Relaxed structures from a DFT study of Co on Al's site at the 1/2⟨110⟩ 60° dislocation in Al (Fm-3m)

They can include metastable forms and reference structures, such as a clean host or a free molecule. Learned potentials proposed many of the starting structures, and made any amorphous part.

The defect in the dipole's cell (Al629Co), relaxed in PBEsol with the first 426 atoms held:
630
Lattice="43.3893 0 -0.7098 1.2841 27.7781 0.7352 0 0 8.5178" pbc="T T T"
Al 25.912 0.876 -0.267
Al 20.826 1.059 -0.305
Al 42.283 10.453 -0.291
Al 39.009 12.646 -0.262
Al 30.989 0.85 -0.162
Al 27.617 3.15 -0.191
Al 22.583 3.271 -0.233
Al 24.313 5.518 -0.17
Al 40.767 8.048 -0.192
Al 37.442 10.248 -0.186
Al 36.067 0.99 -0.058
Al 32.639 3.179 -0.118
Al 37.671 3.33 -0.068
Al 29.294 5.449 -0.14
Al 34.268 5.519 -0.109
Al 39.254 5.678 -0.104
Al 35.867 7.873 -0.133
Al 41.154 1.187 -0.003
Al 42.734 3.523 -0.03
Al 2.209 8.272 0.344
Al 3.698 10.674 0.251
Al 0.896 5.864 0.652
Al 35.736 26.431 0.666
Al 2.873 1.386 0.794
Al 4.491 3.717 0.83
Al 39.265 24.295 0.781
Al 44.328 24.488 0.819
Al 40.845 26.63 0.753
Al 41.233 19.77 0.943
Al 42.745 22.14 0.854
Al 8.019 1.49 0.991
Al 42.991 15.171 1.014
Al 39.718 17.365 1.043
Al 23.372 0.953 1.127
Al 18.273 1.177 1.109
Al 13.153 1.408 1.09
Al 9.747 3.768 1.118
Al 6.125 5.994 1.135
Al 41.42 12.756 1.096
Al 28.449 0.841 1.194
Al 25.104 3.194 1.203
Al 20.053 3.373 1.179
Al 14.944 3.61 1.175
Al 21.814 5.596 1.242
Al 43.195 8.152 1.166
Al 39.868 10.345 1.187
Al 33.527 0.907 1.316
Al 30.129 3.143 1.265
Al 35.153 3.246 1.332
Al 26.805 5.466 1.262
Al 31.78 5.468 1.298
Al 36.758 5.592 1.316
Al 16.768 5.804 1.251
Al 41.759 5.77 1.322
Al 11.492 6.012 1.274
Al 18.676 8.045 1.302
Al 38.322 7.954 1.264
Al 13.914 8.303 1.338
Al 38.609 1.086 1.392
Al 40.196 3.424 1.367
Al 9.278 8.399 1.398
Al 15.6 10.571 1.396
Al 10.841 10.766 1.463
Al 12.485 13.056 1.479
Al 14.131 15.335 1.505
Al 9.285 15.421 1.545
Al 15.8 17.611 1.541
Al 2.543 26.828 1.519
Al 4.59 8.361 1.597
Al 6.091 10.733 1.584
Al 7.673 13.087 1.55
Al 4.438 15.35 1.617
Al 1.169 17.57 1.647
Al 6.042 17.709 1.586
Al 10.927 17.733 1.557
Al 2.744 19.945 1.594
Al 12.593 20.028 1.586
Al 7.667 20.05 1.58
Al 4.342 22.299 1.57
Al 14.298 22.302 1.631
Al 9.317 22.37 1.6
Al 5.97 24.639 1.578
Al 7.621 26.969 1.622
Al 2.851 12.971 1.67
Al 16.026 24.549 1.694
Al 10.992 24.67 1.651
Al 12.698 26.944 1.728
Al 1.298 10.569 1.763
Al 17.784 26.762 1.766
Al 1.9 3.621 2.147
Al 38.295 26.529 2.14
Al 0.314 1.288 2.159
Al 3.465 5.945 2.217
Al 36.709 24.197 2.152
Al 41.802 24.394 2.223
Al 43.389 26.731 2.198
Al 5.437 1.463 2.298
Al 43.678 19.864 2.326
Al 40.24 22.048 2.268
Al 7.12 3.751 2.441
Al 43.83 12.869 2.449
Al 42.132 17.473 2.403
Al 38.805 19.665 2.425
Al 20.826 1.059 2.534
Al 15.714 1.298 2.523
Al 10.59 1.477 2.476
Al 42.283 10.453 2.548
Al 40.58 15.061 2.495
Al 25.912 0.876 2.572
Al 27.617 3.15 2.649
Al 22.583 3.271 2.606
Al 17.508 3.488 2.596
Al 12.357 3.721 2.583
Al 40.767 8.048 2.648
Al 39.009 12.646 2.577
Al 30.989 0.85 2.677
Al 32.639 3.179 2.722
Al 29.294 5.449 2.7
Al 24.312 5.518 2.669
Al 34.268 5.519 2.73
Al 19.304 5.694 2.663
Al 39.254 5.678 2.736
Al 14.176 5.92 2.684
Al 8.78 6.023 2.666
Al 35.867 7.873 2.706
Al 16.274 8.166 2.736
Al 37.442 10.248 2.653
Al 36.067 0.99 2.781
Al 41.154 1.187 2.837
Al 37.671 3.33 2.771
Al 42.734 3.523 2.809
Al 11.592 8.408 2.785
Al 17.988 10.436 2.791
Al 13.221 10.698 2.846
Al 6.946 8.365 2.88
Al 8.466 10.761 2.934
Al 14.886 12.964 2.875
Al 10.078 13.096 2.929
Al 16.541 15.235 2.907
Al 11.711 15.399 2.942
Al 5.264 13.044 3.023
Al 6.861 15.402 2.995
Al 3.602 17.651 3.031
Al 8.484 17.739 2.988
Al 13.367 17.689 2.969
Al 5.204 20.01 3.003
Al 15.051 19.967 3.008
Al 10.131 20.057 3.002
Al 1.852 22.226 2.984
Al 6.83 22.35 3.002
Al 11.806 22.353 3.037
Al 3.457 24.572 2.968
Al 8.481 24.676 3.034
Al 5.082 26.911 2.983
Al 3.698 10.674 3.091
Al 2.017 15.271 3.087
Al 16.796 22.224 3.058
Al 18.557 24.448 3.121
Al 13.506 24.626 3.097
Al 10.161 26.978 3.105
Al 2.209 8.272 3.184
Al 20.337 26.644 3.191
Al 15.237 26.868 3.173
Al 0.896 5.864 3.491
Al 35.736 26.431 3.505
Al 2.873 1.386 3.633
Al 39.265 24.295 3.62
Al 40.845 26.63 3.592
Al 4.491 3.717 3.669
Al 42.745 22.14 3.694
Al 44.328 24.488 3.658
Al 8.019 1.49 3.83
Al 41.233 19.77 3.782
Al 18.273 1.177 3.948
Al 13.153 1.408 3.929
Al 41.42 12.756 3.935
Al 42.991 15.171 3.853
Al 39.718 17.365 3.882
Al 28.449 0.841 4.033
Al 23.372 0.953 3.966
Al 25.104 3.194 4.042
Al 20.053 3.373 4.018
Al 14.944 3.61 4.014
Al 9.747 3.768 3.958
Al 6.125 5.994 3.974
Al 43.195 8.152 4.005
Al 39.868 10.345 4.027
Al 30.129 3.143 4.105
Al 26.805 5.466 4.102
Al 31.78 5.468 4.137
Al 21.814 5.596 4.082
Al 16.768 5.804 4.09
Al 11.492 6.012 4.114
Al 18.676 8.045 4.142
Al 38.322 7.954 4.104
Al 33.527 0.907 4.155
Al 38.609 1.086 4.231
Al 35.153 3.246 4.171
Al 40.196 3.424 4.206
Al 36.758 5.592 4.155
Al 41.759 5.77 4.161
Al 13.914 8.303 4.177
Al 9.278 8.399 4.238
Al 15.6 10.571 4.235
Al 10.841 10.766 4.302
Al 12.485 13.056 4.318
Al 14.131 15.335 4.344
Al 4.59 8.361 4.436
Al 6.091 10.733 4.423
Al 7.673 13.087 4.389
Al 9.285 15.421 4.384
Al 15.8 17.611 4.38
Al 6.042 17.709 4.425
Al 10.927 17.733 4.397
Al 2.744 19.945 4.433
Al 12.593 20.028 4.425
Al 7.667 20.05 4.419
Al 4.342 22.299 4.409
Al 9.317 22.37 4.44
Al 5.97 24.639 4.417
Al 2.543 26.828 4.358
Al 2.851 12.971 4.509
Al 4.438 15.35 4.456
Al 1.169 17.57 4.487
Al 14.298 22.302 4.47
Al 16.026 24.549 4.533
Al 10.992 24.67 4.49
Al 7.621 26.969 4.461
Al 1.298 10.569 4.602
Al 17.784 26.762 4.605
Al 12.698 26.944 4.567
Al 0.314 1.288 4.998
Al 1.9 3.621 4.986
Al 36.709 24.197 4.991
Al 38.295 26.529 4.98
Al 43.389 26.731 5.037
Al 5.437 1.463 5.137
Al 3.465 5.945 5.056
Al 40.24 22.048 5.107
Al 41.802 24.394 5.062
Al 42.132 17.473 5.243
Al 43.678 19.864 5.165
Al 10.59 1.477 5.316
Al 7.12 3.751 5.281
Al 43.83 12.869 5.289
Al 40.58 15.061 5.334
Al 38.805 19.665 5.265
Al 25.912 0.876 5.411
Al 20.826 1.059 5.374
Al 15.714 1.298 5.362
Al 22.583 3.271 5.445
Al 17.508 3.488 5.436
Al 12.357 3.721 5.422
Al 42.283 10.453 5.387
Al 39.009 12.646 5.417
Al 30.989 0.85 5.516
Al 27.617 3.15 5.488
Al 29.294 5.449 5.539
Al 24.312 5.518 5.508
Al 19.304 5.694 5.502
Al 14.176 5.92 5.523
Al 8.78 6.023 5.506
Al 35.867 7.873 5.545
Al 40.767 8.048 5.487
Al 37.442 10.248 5.493
Al 36.067 0.99 5.62
Al 32.639 3.179 5.561
Al 37.671 3.33 5.61
Al 42.734 3.523 5.648
Al 34.268 5.519 5.57
Al 39.254 5.678 5.575
Al 16.274 8.166 5.576
Al 11.592 8.408 5.624
Al 17.988 10.436 5.63
Al 41.154 1.187 5.676
Al 6.946 8.365 5.72
Al 13.221 10.698 5.685
Al 14.886 12.964 5.714
Al 16.541 15.235 5.746
Al 8.466 10.761 5.773
Al 10.078 13.096 5.768
Al 6.861 15.402 5.835
Al 11.711 15.399 5.781
Al 8.484 17.739 5.827
Al 13.367 17.689 5.809
Al 5.204 20.01 5.842
Al 15.051 19.967 5.847
Al 10.131 20.057 5.841
Al 1.852 22.226 5.823
Al 6.83 22.35 5.841
Al 3.457 24.572 5.807
Al 5.082 26.911 5.823
Al 3.698 10.674 5.93
Al 5.264 13.044 5.863
Al 2.017 15.271 5.926
Al 3.602 17.651 5.871
Al 16.796 22.224 5.897
Al 11.806 22.353 5.877
Al 13.506 24.626 5.936
Al 8.481 24.676 5.873
Al 10.161 26.978 5.945
Al 2.209 8.272 6.023
Al 18.557 24.448 5.96
Al 20.337 26.644 6.031
Al 15.237 26.868 6.012
Al 0.896 5.864 6.33
Al 35.736 26.431 6.344
Al 40.845 26.63 6.432
Al 2.873 1.386 6.472
Al 4.491 3.717 6.508
Al 42.745 22.14 6.533
Al 39.265 24.295 6.459
Al 44.328 24.488 6.497
Al 41.233 19.77 6.622
Al 8.019 1.49 6.669
Al 42.991 15.171 6.692
Al 39.718 17.365 6.722
Al 23.372 0.953 6.806
Al 18.273 1.177 6.787
Al 13.153 1.408 6.769
Al 9.747 3.768 6.797
Al 6.125 5.994 6.814
Al 43.195 8.152 6.845
Al 41.42 12.756 6.775
Al 28.449 0.841 6.873
Al 30.129 3.143 6.944
Al 25.104 3.194 6.882
Al 20.053 3.373 6.858
Al 14.944 3.61 6.853
Al 26.805 5.466 6.941
Al 21.814 5.596 6.921
Al 16.768 5.804 6.929
Al 38.322 7.954 6.943
Al 39.868 10.345 6.866
Al 33.527 0.907 6.995
Al 35.153 3.246 7.01
Al 40.196 3.424 7.046
Al 31.78 5.468 6.976
Al 36.758 5.592 6.995
Al 41.759 5.77 7
Al 11.493 6.012 6.953
Al 18.676 8.045 6.981
Al 13.914 8.303 7.016
Al 38.609 1.086 7.071
Al 9.278 8.399 7.077
Al 15.6 10.571 7.074
Al 10.841 10.766 7.142
Al 7.673 13.087 7.228
Al 12.485 13.056 7.157
Al 14.131 15.335 7.183
Al 9.285 15.421 7.223
Al 15.8 17.611 7.219
Al 10.927 17.733 7.236
Al 4.342 22.299 7.248
Al 2.543 26.828 7.197
Al 4.59 8.361 7.275
Al 6.091 10.733 7.262
Al 2.851 12.971 7.348
Al 4.438 15.35 7.295
Al 1.169 17.57 7.326
Al 6.042 17.709 7.265
Al 2.744 19.945 7.273
Al 12.593 20.028 7.264
Al 7.667 20.05 7.258
Al 14.298 22.302 7.31
Al 9.317 22.37 7.279
Al 5.97 24.639 7.256
Al 10.992 24.67 7.33
Al 7.621 26.969 7.301
Al 1.298 10.569 7.442
Al 16.026 24.549 7.372
Al 17.784 26.762 7.445
Al 12.698 26.944 7.406
Al 0.314 1.288 7.838
Al 1.9 3.621 7.826
Al 36.709 24.197 7.831
Al 38.295 26.529 7.819
Al 3.465 5.945 7.895
Al 40.24 22.048 7.947
Al 41.802 24.394 7.901
Al 43.389 26.731 7.876
Al 5.437 1.463 7.977
Al 43.678 19.864 8.005
Al 7.12 3.751 8.12
Al 43.83 12.869 8.128
Al 42.132 17.473 8.082
Al 38.805 19.665 8.104
Al 15.714 1.298 8.202
Al 10.59 1.477 8.155
Al 40.58 15.061 8.174
Al 17.508 3.488 8.275
Al 12.357 3.721 8.262
Al 19.304 5.694 8.341
Al 8.78 6.023 8.345
Al 14.176 5.92 8.362
Al 16.274 8.166 8.415
Al 11.592 8.408 8.464
Al 17.988 10.436 8.47
Al 13.221 10.698 8.524
Al 6.946 8.365 8.559
Al 8.466 10.761 8.613
Al 14.886 12.964 8.553
Al 10.078 13.096 8.607
Al 16.541 15.235 8.586
Al 11.711 15.399 8.621
Al 13.367 17.689 8.648
Al 3.457 24.572 8.647
Al 5.264 13.044 8.702
Al 6.861 15.402 8.674
Al 3.602 17.651 8.71
Al 8.484 17.739 8.667
Al 5.204 20.01 8.681
Al 15.051 19.967 8.687
Al 10.131 20.057 8.68
Al 1.852 22.226 8.663
Al 16.796 22.224 8.737
Al 6.83 22.35 8.681
Al 11.806 22.353 8.716
Al 8.481 24.676 8.713
Al 5.082 26.911 8.662
Al 2.017 15.271 8.766
Al 18.557 24.448 8.8
Al 13.506 24.626 8.776
Al 10.161 26.978 8.784
Al 20.337 26.644 8.87
Al 15.237 26.868 8.852
Al 34.177 12.467 -0.155
Al 26.021 7.795 -0.126
Al 30.943 7.77 -0.119
Al 21.112 7.944 -0.125
Al 27.686 10.108 -0.097
Al 32.566 10.113 -0.125
Al 22.82 10.223 -0.079
Al 29.323 12.435 -0.084
Al 30.965 14.71 -0.091
Al 24.495 12.506 -0.044
Al 26.181 14.844 -0.019
Al 29.306 19.332 0.057
Al 24.705 19.551 0.127
Al 27.11 21.746 0.186
Al 32.466 21.811 0.342
Al 28.848 24.036 0.346
Al 23.669 24.211 0.287
Al 25.461 26.408 0.375
Al 30.584 26.322 0.474
Al 34.114 24.096 0.635
Al 37.713 21.953 0.81
Al 38.169 14.951 1.142
Al 36.393 19.548 1.115
Al 36.594 12.549 1.214
Al 34.895 17.147 1.211
Al 28.479 7.765 1.296
Al 33.406 7.81 1.298
Al 23.563 7.86 1.291
Al 25.253 10.142 1.33
Al 30.123 10.089 1.31
Al 35.007 10.168 1.269
Al 31.754 12.416 1.306
Al 28.516 14.803 1.322
Al 33.351 14.771 1.28
Al 30.056 17.041 1.313
Al 20.395 10.321 1.353
Al 26.909 12.463 1.352
Al 22.077 12.599 1.392
Al 17.281 12.839 1.433
Al 23.76 14.876 1.419
Al 25.485 17.119 1.38
Al 31.631 19.432 1.416
Al 18.944 15.115 1.466
Al 20.643 17.387 1.507
Al 27.048 19.33 1.472
Al 22.353 19.661 1.566
Al 17.507 19.879 1.587
Al 29.814 21.783 1.635
Al 24.423 21.905 1.623
Al 19.307 22.124 1.639
Al 26.261 24.084 1.72
Al 21.103 24.333 1.705
Al 28.02 26.341 1.826
Al 22.898 26.522 1.779
Al 31.48 24.059 1.869
Al 33.169 26.353 2.003
Al 35.141 21.871 2.086
Al 37.305 17.25 2.538
Al 35.754 14.852 2.634
Al 26.019 7.794 2.714
Al 30.941 7.775 2.72
Al 21.111 7.942 2.713
Al 27.686 10.095 2.738
Al 32.564 10.113 2.717
Al 29.322 12.421 2.747
Al 34.171 12.47 2.684
Al 30.91 14.751 2.736
Al 27.776 17.04 2.749
Al 32.48 17.083 2.708
Al 34.005 19.453 2.699
Al 22.815 10.215 2.758
Al 24.483 12.487 2.793
Al 19.675 12.712 2.832
Al 26.125 14.756 2.828
Al 21.342 14.989 2.863
Al 23.05 17.257 2.892
Al 18.231 17.507 2.947
Al 29.326 19.427 2.907
Al 24.737 19.504 2.951
Al 19.949 19.774 3.001
Al 27.097 21.767 3.027
Al 21.843 22.016 3.049
Al 23.671 24.206 3.13
Al 32.483 21.822 3.181
Al 28.85 24.041 3.185
Al 25.463 26.403 3.214
Al 30.586 26.323 3.312
Al 34.117 24.1 3.473
Al 37.71 21.952 3.65
Al 38.168 14.951 3.982
Al 34.889 17.144 4.05
Al 36.393 19.545 3.955
Al 28.48 7.769 4.138
Al 33.406 7.81 4.137
Al 23.561 7.855 4.131
Al 30.122 10.096 4.15
Al 35.007 10.169 4.108
Al 31.744 12.432 4.144
Al 36.592 12.549 4.052
Al 33.329 14.778 4.116
Al 25.248 10.136 4.17
Al 20.393 10.317 4.192
Al 26.906 12.419 4.196
Al 22.074 12.592 4.233
Al 28.517 14.751 4.213
Al 30.096 17.071 4.213
Al 17.283 12.842 4.272
Al 23.727 14.86 4.261
Al 18.949 15.118 4.307
Al 25.431 17.107 4.283
Al 20.651 17.388 4.346
Al 31.659 19.445 4.255
Al 27.037 19.357 4.355
Al 22.369 19.659 4.407
Al 17.507 19.88 4.426
Al 29.822 21.798 4.48
Al 24.427 21.884 4.462
Al 19.307 22.126 4.479
Al 21.103 24.333 4.544
Al 26.26 24.071 4.566
Al 22.898 26.523 4.617
Al 31.488 24.063 4.709
Al 28.018 26.333 4.666
Al 33.17 26.355 4.842
Al 35.14 21.873 4.926
Al 37.304 17.25 5.376
Al 34.17 12.472 5.522
Al 35.753 14.852 5.468
Al 34.012 19.455 5.543
Al 26.019 7.793 5.553
Al 30.94 7.774 5.559
Al 21.11 7.942 5.553
Al 27.686 10.092 5.585
Al 32.565 10.113 5.551
Al 22.815 10.214 5.601
Al 29.324 12.416 5.599
Al 24.482 12.485 5.635
Al 26.124 14.749 5.643
Al 30.908 14.755 5.607
Al 32.487 17.083 5.564
Al 19.676 12.713 5.672
Al 21.344 14.99 5.71
Al 23.049 17.258 5.749
Al 29.328 19.429 5.727
Al 27.763 17.043 5.751
Al 18.23 17.507 5.786
Al 24.741 19.508 5.83
Al 19.948 19.773 5.836
Al 27.097 21.747 5.889
Al 21.841 22.018 5.89
Al 32.478 21.813 6.024
Al 28.853 24.034 6.028
Al 23.671 24.209 5.963
Al 25.462 26.404 6.053
Al 30.586 26.322 6.152
Al 34.114 24.098 6.313
Al 37.712 21.954 6.489
Al 38.168 14.952 6.819
Al 36.398 19.547 6.797
Al 35.007 10.168 6.947
Al 36.593 12.55 6.891
Al 34.899 17.147 6.89
Al 28.479 7.764 6.978
Al 33.406 7.81 6.975
Al 23.564 7.859 6.971
Al 25.254 10.14 7.011
Al 30.122 10.087 6.992
Al 20.396 10.321 7.032
Al 31.753 12.416 6.982
Al 26.909 12.458 7.041
Al 33.349 14.773 6.954
Al 22.078 12.599 7.074
Al 17.281 12.839 7.111
Al 28.515 14.797 7.1
Al 23.759 14.872 7.107
Al 18.945 15.115 7.148
Al 30.057 17.055 7.11
Al 31.638 19.43 7.097
Al 25.47 17.108 7.173
Al 20.644 17.386 7.188
Al 27.052 19.279 7.247
Al 22.351 19.661 7.243
Al 17.506 19.88 7.265
Al 29.806 21.767 7.333
Al 24.418 21.911 7.298
Al 19.306 22.125 7.317
Al 26.264 24.08 7.404
Al 21.103 24.335 7.384
Al 31.476 24.055 7.545
Al 28.02 26.34 7.506
Al 22.898 26.522 7.457
Al 33.166 26.351 7.682
Al 35.133 21.867 7.766
Al 37.308 17.25 8.216
Al 35.757 14.851 8.31
Al 32.484 17.072 8.396
Al 33.997 19.448 8.38
Al 19.675 12.715 8.51
Al 21.355 14.993 8.546
Co 27.78 16.963 8.477
Al 23.056 17.266 8.581
Al 18.226 17.507 8.626
Al 19.946 19.774 8.677
Al 21.837 22.02 8.728
